Relaxed structures from a DFT study of a vacancy of Si next to interstitial H in ZrSiO4 (I41/amd)

They can include metastable forms and reference structures, such as a clean host or a free molecule. Learned potentials proposed many of the starting structures, and made any amorphous part.

A periodic cell (HO120Si29Zr30, charge -3), relaxed in HSE06:
180
Lattice="-9.9233 3.3078 -8.9489 3.3078 9.9233 8.9489 9.9233 -3.3078 -8.9489" pbc="T T T"
O 0.016 1.224 -16.02
Si 0.011 0.008 -14.941
O 1.223 3.308 -14.495
O 1.236 0.009 -13.887
Zr 3.276 -0.001 -13.409
Si 0.003 3.315 -13.427
O 3.318 2.097 -13.005
O -3.311 2.153 -13.019
O 0.013 2.114 -12.351
O 0.001 4.526 -12.347
Si -3.311 3.332 -11.919
Si 3.314 3.307 -11.928
O 2.104 0.009 -11.53
O 4.534 0.001 -11.505
O 2.086 6.616 -11.49
O -4.53 3.33 -10.854
O -2.092 3.33 -10.853
O 2.099 3.316 -10.856
O 4.527 3.3 -10.854
Si 3.298 0.006 -10.452
Zr -6.614 3.292 -10.442
Zr -0.006 3.293 -10.444
Si 3.324 6.615 -10.445
O 6.616 -1.215 -10.022
O 0.019 1.24 -10.001
O 6.611 1.215 -10.029
O 0.003 5.4 -10.021
O 3.305 1.218 -9.369
O -3.315 5.407 -9.359
O 3.317 5.4 -9.365
O 3.311 7.831 -9.37
O -3.304 1.265 -9.315
Si 0.002 0.005 -8.961
Si 6.611 0.005 -8.952
Zr 3.311 3.31 -8.95
Zr -3.31 3.28 -8.931
Si 0.003 6.611 -8.944
O -7.835 3.319 -8.532
O -5.411 3.328 -8.529
O -1.205 3.333 -8.525
O 1.225 3.324 -8.523
O 5.387 3.3 -8.518
O 1.227 0.001 -7.887
O 5.39 0.012 -7.889
O 7.826 0.006 -7.883
O -1.219 6.603 -7.883
O 1.224 6.603 -7.883
O 5.391 6.609 -7.886
Zr 3.3 -0.002 -7.465
Si -6.622 3.315 -7.456
Si 0.006 3.324 -7.453
Zr -3.305 6.608 -7.461
Zr 3.317 6.621 -7.462
Si 6.607 3.298 -7.449
O 3.33 8.71 -7.066
O -3.314 2.089 -7.047
O 3.301 2.096 -7.039
O -3.317 4.525 -7.023
O 3.312 4.524 -7.037
O 6.612 -2.059 -6.411
O 0.01 2.106 -6.383
O 6.607 2.086 -6.374
O -6.612 4.531 -6.386
O 0.003 4.535 -6.376
O 6.612 4.514 -6.374
O 0.001 8.67 -6.42
Zr 6.615 -0.031 -5.962
Si -3.32 3.287 -5.97
Si 3.306 3.309 -5.966
Zr -6.618 6.617 -5.965
Zr 6.638 6.619 -5.977
Zr 0.004 6.654 -5.953
O 2.084 0.009 -5.554
O 4.511 0.014 -5.557
O 8.711 0.008 -5.551
O -4.524 6.614 -5.552
O -2.098 6.606 -5.556
O 2.104 6.607 -5.554
O 4.531 6.612 -5.552
O -2.09 9.915 -4.968
O 2.092 9.92 -4.969
O -4.531 3.295 -4.89
O -2.099 3.297 -4.896
O 2.09 3.313 -4.895
O 4.52 3.307 -4.893
O 8.71 3.267 -4.854
Si 3.298 0.013 -4.481
Zr -0.007 3.32 -4.475
Zr 6.619 3.305 -4.471
Si -3.308 6.605 -4.477
Si 3.316 6.609 -4.478
Zr 0.001 9.935 -4.213
O 0.003 1.225 -4.052
O -6.613 7.826 -4.053
O 0.003 7.797 -4.06
O 6.613 7.828 -4.055
O 6.609 1.247 -4.036
O 0 5.389 -4.038
O 6.61 5.394 -4.047
O -3.309 1.205 -3.401
O 3.301 1.233 -3.412
O -3.311 5.383 -3.414
O 3.315 5.388 -3.411
O 9.923 5.396 -3.401
O -3.309 7.808 -3.403
O 3.316 7.813 -3.404
Si -0.002 0.006 -2.986
Zr -3.314 3.3 -2.99
Zr 3.303 3.312 -2.98
Zr 9.932 3.305 -2.968
Si 0.002 6.612 -2.962
Si 6.612 6.614 -2.984
Zr -3.165 9.925 -3.012
Zr 3.167 9.927 -3.012
O -1.292 9.984 -2.657
O 1.294 9.986 -2.657
O -1.218 3.307 -2.569
O 1.212 3.31 -2.567
O 5.396 3.31 -2.56
O 7.83 3.313 -2.55
O -5.408 9.924 -2.577
O 1.211 0.009 -1.911
O -1.226 6.602 -1.911
O 1.23 6.603 -1.912
O 5.401 6.612 -1.908
O 7.831 6.616 -1.913
Si -0.004 3.318 -1.489
Si 6.611 3.307 -1.487
Zr -3.287 6.63 -1.489
Zr 3.292 6.637 -1.487
Zr 9.922 6.615 -1.484
H 0.011 10.689 -1.204
O 3.302 2.095 -1.077
O 3.313 4.525 -1.075
O 9.921 4.524 -1.063
O -3.319 8.694 -1.06
O 3.32 8.7 -1.061
O -3.326 11.159 -1.054
O -0.006 2.081 -0.44
O 0.001 4.508 -0.407
O 6.614 4.527 -0.424
O 6.619 8.712 -0.428
O 0 8.636 -0.248
Zr -0.006 0.004 -0.003
Si 3.308 3.309 -0.004
Zr 6.619 6.619 -0.004
Zr 0.002 6.75 0.037
Si -3.308 9.923 -0.013
O -2.11 6.602 0.43
O 2.111 6.607 0.429
O 4.533 6.614 0.424
O 8.71 6.619 0.421
O 11.133 6.618 0.42
O 2.098 3.303 1.072
O 4.524 3.309 1.069
O -2.126 9.929 1.091
O 2.127 9.934 1.091
Zr 0 9.845 1.342
Zr -0.004 3.33 1.468
Si 3.318 6.614 1.499
Si 9.922 6.617 1.523
O 6.597 5.395 1.881
O 6.599 7.832 1.884
O 0.009 5.374 1.951
O 0.006 7.816 2.032
O 3.314 5.394 2.566
O 3.31 7.829 2.572
O -3.316 12.02 2.561
Si 0.012 6.572 3.031
Si 6.606 6.611 2.96
Zr 3.284 9.926 2.973
O -1.237 9.916 3.42
O 1.235 9.925 3.419
O 5.383 6.614 4.014
O 1.229 6.573 4.101
Zr 3.342 6.618 4.498
Si -0.001 9.916 4.456
O 3.307 8.714 4.896
O 6.601 8.735 5.545
O 2.088 9.921 7.034

A periodic cell (HO120Si29Zr30, charge -3), relaxed in DD-r2SCAN (25.7% exact exchange):
180
Lattice="-9.8774 3.2925 -8.9279 3.2925 9.8774 8.9279 9.8774 -3.2925 -8.9279" pbc="T T T"
O 0.013 1.221 -15.975
Si 0.006 0.01 -14.904
O 1.217 3.294 -14.456
O 1.227 0.011 -13.858
Zr 3.26 -0.001 -13.378
Si 0.002 3.301 -13.396
O -3.296 2.144 -12.986
O 3.302 2.087 -12.969
O 0.013 2.104 -12.327
O 0.001 4.508 -12.324
Si -3.296 3.316 -11.892
Si 3.298 3.293 -11.9
O 2.09 0.01 -11.496
O 4.511 0.001 -11.473
O 2.076 6.587 -11.458
O -4.511 3.317 -10.834
O -2.082 3.317 -10.833
O 2.087 3.303 -10.835
O 4.506 3.285 -10.834
Si 3.28 0.006 -10.427
Zr -6.584 3.278 -10.418
Zr -0.007 3.279 -10.419
Si 3.309 6.586 -10.419
O 6.584 -1.21 -9.993
O 0.021 1.236 -9.973
O 6.578 1.211 -10
O 0.003 5.375 -9.993
O 3.288 1.214 -9.352
O 3.295 7.798 -9.353
O -3.291 1.26 -9.303
O -3.301 5.381 -9.342
O 3.301 5.376 -9.348
Zr 9.87 -3.286 -8.93
Si 0.001 0.006 -8.939
Si 6.579 0.006 -8.931
Zr -3.296 3.265 -8.912
Zr 3.294 3.295 -8.929
Si 0.003 6.581 -8.922
O -7.802 3.306 -8.506
O -5.386 3.313 -8.504
O -1.202 3.319 -8.5
O 1.219 3.31 -8.498
O 5.36 3.285 -8.492
O 1.222 0.001 -7.873
O 5.363 0.013 -7.874
O 7.79 0.007 -7.869
O -1.215 6.573 -7.869
O 1.219 6.574 -7.869
O 5.363 6.579 -7.872
Zr 3.284 -0.001 -7.446
Si -6.593 3.3 -7.439
Si 0.004 3.31 -7.436
Si 6.576 3.283 -7.432
Zr -3.29 6.577 -7.443
Zr 3.301 6.592 -7.443
O -3.3 2.077 -7.028
O 3.284 2.086 -7.017
O -3.303 4.504 -7.001
O 3.295 4.505 -7.015
O 3.311 8.671 -7.043
O 6.58 -2.048 -6.398
O 0.01 2.097 -6.373
O 6.575 2.076 -6.364
O -6.583 4.512 -6.375
O 0.001 4.516 -6.366
O 6.58 4.495 -6.365
O 0 8.632 -6.408
Si -3.306 3.27 -5.957
Si 3.29 3.295 -5.951
Zr -6.588 6.588 -5.951
Zr 6.606 6.589 -5.963
Zr 6.583 -0.029 -5.946
Zr 0.003 6.623 -5.938
O 2.072 0.011 -5.536
O 4.49 0.015 -5.538
O 8.67 0.01 -5.533
O -4.506 6.584 -5.533
O -2.088 6.575 -5.537
O 2.093 6.577 -5.535
O 4.51 6.582 -5.534
O -2.077 9.87 -4.958
O 2.078 9.876 -4.959
O -4.514 3.279 -4.884
O -2.09 3.281 -4.89
O 2.078 3.299 -4.888
O 4.499 3.293 -4.886
O 8.669 3.255 -4.849
Si 3.281 0.014 -4.47
Zr -0.008 3.305 -4.465
Zr 6.587 3.291 -4.46
Si -3.294 6.575 -4.466
Si 3.301 6.58 -4.467
Zr 0 9.89 -4.202
O 0.002 1.222 -4.037
O 6.578 1.243 -4.021
O -0.001 5.363 -4.024
O 6.579 5.369 -4.033
O -6.583 7.793 -4.038
O 0.002 7.761 -4.047
O 6.581 7.794 -4.04
O -3.295 1.201 -3.398
O 3.285 1.229 -3.409
O -3.298 5.357 -3.411
O 3.3 5.363 -3.408
O 9.876 5.371 -3.399
O -3.296 7.773 -3.4
O 3.301 7.778 -3.4
Si -0.003 0.008 -2.978
Zr -3.301 3.285 -2.983
Zr 3.287 3.298 -2.972
Zr 9.885 3.291 -2.962
Si 0.001 6.583 -2.955
Si 6.58 6.585 -2.976
Zr -3.155 9.88 -3.001
Zr 3.156 9.882 -3.002
O -1.215 3.293 -2.558
O 1.206 3.296 -2.556
O -5.38 9.879 -2.565
O -1.288 9.941 -2.642
O 1.288 9.94 -2.642
O 5.37 3.296 -2.549
O 7.795 3.299 -2.539
O 1.205 0.011 -1.911
O -1.222 6.569 -1.913
O 1.225 6.57 -1.913
O 5.375 6.581 -1.908
O 7.796 6.586 -1.913
Si -0.006 3.305 -1.486
Si 6.58 3.292 -1.483
Zr -3.273 6.6 -1.486
Zr 3.277 6.607 -1.483
Zr 9.876 6.586 -1.481
H 0.005 10.634 -1.206
O 3.286 2.085 -1.069
O 3.298 4.505 -1.067
O 9.875 4.505 -1.055
O -3.307 8.653 -1.052
O 3.307 8.659 -1.052
O -3.315 11.109 -1.046
O -0.008 2.074 -0.443
O -0.001 4.492 -0.412
O 6.584 4.507 -0.427
O 6.586 8.671 -0.432
O -0.002 8.596 -0.256
Si 3.292 3.295 -0.003
Zr 6.588 6.589 -0.003
Zr 0.001 6.715 0.034
Si -3.294 9.878 -0.012
O -2.1 6.57 0.434
O 2.101 6.575 0.433
O 4.513 6.584 0.429
O 8.668 6.589 0.426
O 11.082 6.588 0.425
O 2.086 3.289 1.064
O 4.503 3.294 1.061
O -2.117 9.886 1.085
O 2.116 9.891 1.085
Zr -0.001 9.803 1.335
Zr -0.006 3.316 1.466
Si 3.303 6.584 1.496
Si 9.875 6.587 1.52
O 6.569 5.369 1.884
O 6.57 7.797 1.887
O 0.009 5.351 1.951
O 0.006 7.785 2.029
O 3.298 5.369 2.556
O 3.295 7.795 2.561
O -3.303 11.965 2.55
Si 0.012 6.546 3.022
Si 6.579 6.581 2.955
Zr 3.268 9.882 2.966
O -1.232 9.873 3.416
O 1.229 9.881 3.416
O 5.359 6.584 4.001
O 1.225 6.546 4.085
Si -0.002 9.871 4.445
Zr 3.326 6.589 4.487
O 3.291 8.673 4.89
O 6.567 8.694 5.527
O 2.076 9.876 7.013

A periodic cell (HO120Si29Zr30, charge -3), relaxed in r2SCAN:
180
Lattice="-9.9343 3.3114 -8.9818 3.3114 9.9343 8.9818 9.9343 -3.3114 -8.9818" pbc="T T T"
O 0.013 1.229 -16.072
Si 0.007 0.01 -14.993
O 1.225 3.313 -14.544
O 1.235 0.01 -13.94
Zr 3.278 0 -13.459
Si 0.002 3.32 -13.477
O -3.316 2.154 -13.063
O 3.321 2.098 -13.047
O 0.013 2.115 -12.401
O 0.001 4.535 -12.397
Si -3.316 3.336 -11.964
Si 3.317 3.312 -11.971
O 2.101 0.01 -11.566
O 4.539 0.001 -11.543
O 2.086 6.625 -11.528
O -4.538 3.335 -10.899
O -2.093 3.335 -10.898
O 2.098 3.322 -10.9
O 4.533 3.304 -10.899
Si 3.3 0.006 -10.49
Zr -6.623 3.297 -10.481
Zr -0.007 3.298 -10.482
Si 3.328 6.624 -10.483
O 6.622 -1.218 -10.054
O 6.617 1.219 -10.061
O 0.003 5.405 -10.054
O 0.019 1.244 -10.034
O 3.308 1.222 -9.408
O -3.309 1.267 -9.359
O -3.319 5.411 -9.399
O 3.319 5.406 -9.404
O 3.313 7.843 -9.409
Zr 9.927 -3.306 -8.984
Si 0.001 0.006 -8.994
Si 6.617 0.006 -8.985
Zr -3.314 3.284 -8.966
Zr 3.313 3.314 -8.983
Si 0.002 6.619 -8.977
O -7.848 3.324 -8.558
O -5.417 3.333 -8.556
O -1.21 3.338 -8.552
O 1.227 3.329 -8.55
O 5.391 3.305 -8.544
O 1.23 0.001 -7.921
O 5.393 0.013 -7.921
O 7.835 0.007 -7.916
O -1.223 6.612 -7.916
O 1.226 6.612 -7.915
O 5.393 6.617 -7.919
Zr 3.303 -0.001 -7.491
Si -6.631 3.319 -7.484
Si 0.004 3.329 -7.481
Si 6.614 3.302 -7.477
Zr -3.31 6.615 -7.488
Zr 3.319 6.63 -7.488
O -3.319 2.088 -7.072
O 3.303 2.097 -7.06
O 3.314 4.532 -7.058
O 3.33 8.72 -7.085
O -3.322 4.531 -7.044
O 6.618 -2.06 -6.434
O 0.009 2.107 -6.412
O 6.613 2.087 -6.402
O -6.621 4.539 -6.413
O 0.001 4.543 -6.404
O 6.618 4.522 -6.403
O 0 8.682 -6.443
Zr 6.621 -0.029 -5.983
Si -3.325 3.289 -5.994
Si 3.309 3.314 -5.987
Zr -6.626 6.626 -5.987
Zr 6.644 6.627 -5.999
Zr 0.003 6.661 -5.974
O 2.083 0.01 -5.57
O 4.517 0.015 -5.572
O 8.718 0.01 -5.566
O -4.532 6.622 -5.567
O -2.099 6.613 -5.571
O 2.103 6.615 -5.569
O 4.537 6.62 -5.568
O -2.088 9.927 -4.986
O 2.089 9.933 -4.987
O -4.54 3.297 -4.913
O -2.101 3.3 -4.92
O 2.09 3.318 -4.917
O 4.526 3.312 -4.915
O 8.718 3.274 -4.879
Si 3.301 0.013 -4.497
Zr -0.009 3.324 -4.492
Zr 6.625 3.311 -4.487
Si -3.313 6.613 -4.493
Si 3.32 6.618 -4.493
Zr 0 9.946 -4.231
O 0.002 1.229 -4.062
O 6.616 5.399 -4.058
O -6.621 7.838 -4.063
O 0.002 7.807 -4.07
O 6.619 7.84 -4.065
O 6.616 1.251 -4.046
O -0.001 5.393 -4.048
O -3.314 1.209 -3.419
O 3.304 1.237 -3.428
O -3.316 5.387 -3.431
O 3.318 5.393 -3.427
O 9.933 5.401 -3.419
O -3.315 7.82 -3.42
O 3.32 7.825 -3.421
Si -0.003 0.007 -2.996
Zr -3.319 3.304 -3.001
Zr 3.305 3.317 -2.99
Zr 9.942 3.31 -2.98
Si 0.001 6.62 -2.972
Si 6.618 6.623 -2.994
Zr -3.172 9.937 -3.021
Zr 3.173 9.939 -3.021
O -1.292 9.996 -2.655
O 1.291 9.997 -2.655
O -1.223 3.311 -2.574
O 1.214 3.315 -2.572
O 5.4 3.315 -2.565
O 7.84 3.318 -2.556
O -5.411 9.936 -2.58
O 1.212 0.011 -1.922
O -1.23 6.609 -1.923
O 1.232 6.61 -1.923
O 5.405 6.619 -1.919
O 7.841 6.624 -1.924
Si -0.006 3.324 -1.494
Si 6.618 3.311 -1.492
Zr -3.292 6.638 -1.495
Zr 3.296 6.645 -1.492
Zr 9.932 6.624 -1.49
H 0.009 10.697 -1.217
O 3.304 2.096 -1.076
O 3.316 4.532 -1.074
O 9.932 4.532 -1.062
O -3.324 8.703 -1.06
O 3.324 8.709 -1.06
O -3.332 11.173 -1.054
O -0.008 2.084 -0.445
O -0.001 4.518 -0.414
O 6.621 4.535 -0.429
O 6.625 8.72 -0.433
O -0.001 8.65 -0.262
Si 3.311 3.314 -0.004
Zr 6.626 6.627 -0.003
Zr 0.002 6.755 0.035
Si -3.313 9.935 -0.013
O -2.111 6.609 0.437
O 2.111 6.614 0.435
O 4.54 6.622 0.431
O 8.717 6.627 0.429
O 11.146 6.626 0.428
O 2.097 3.308 1.071
O 4.53 3.313 1.068
O -2.128 9.942 1.09
O 2.127 9.947 1.09
Zr -0.001 9.859 1.344
Zr -0.005 3.335 1.474
Si 3.321 6.622 1.505
Si 9.932 6.625 1.53
O 6.606 5.4 1.895
O 6.608 7.843 1.898
O 0.009 5.381 1.961
O 0.006 7.83 2.039
O 3.317 5.399 2.572
O 3.314 7.841 2.577
O -3.322 12.032 2.566
Si 0.012 6.583 3.04
Si 6.616 6.619 2.973
Zr 3.287 9.938 2.984
O -1.24 9.929 3.435
O 1.236 9.938 3.434
O 5.389 6.622 4.027
O 1.232 6.583 4.11
Zr 3.345 6.627 4.515
Si -0.002 9.928 4.471
O 3.309 8.722 4.919
O 6.606 8.743 5.561
O 2.087 9.933 7.056
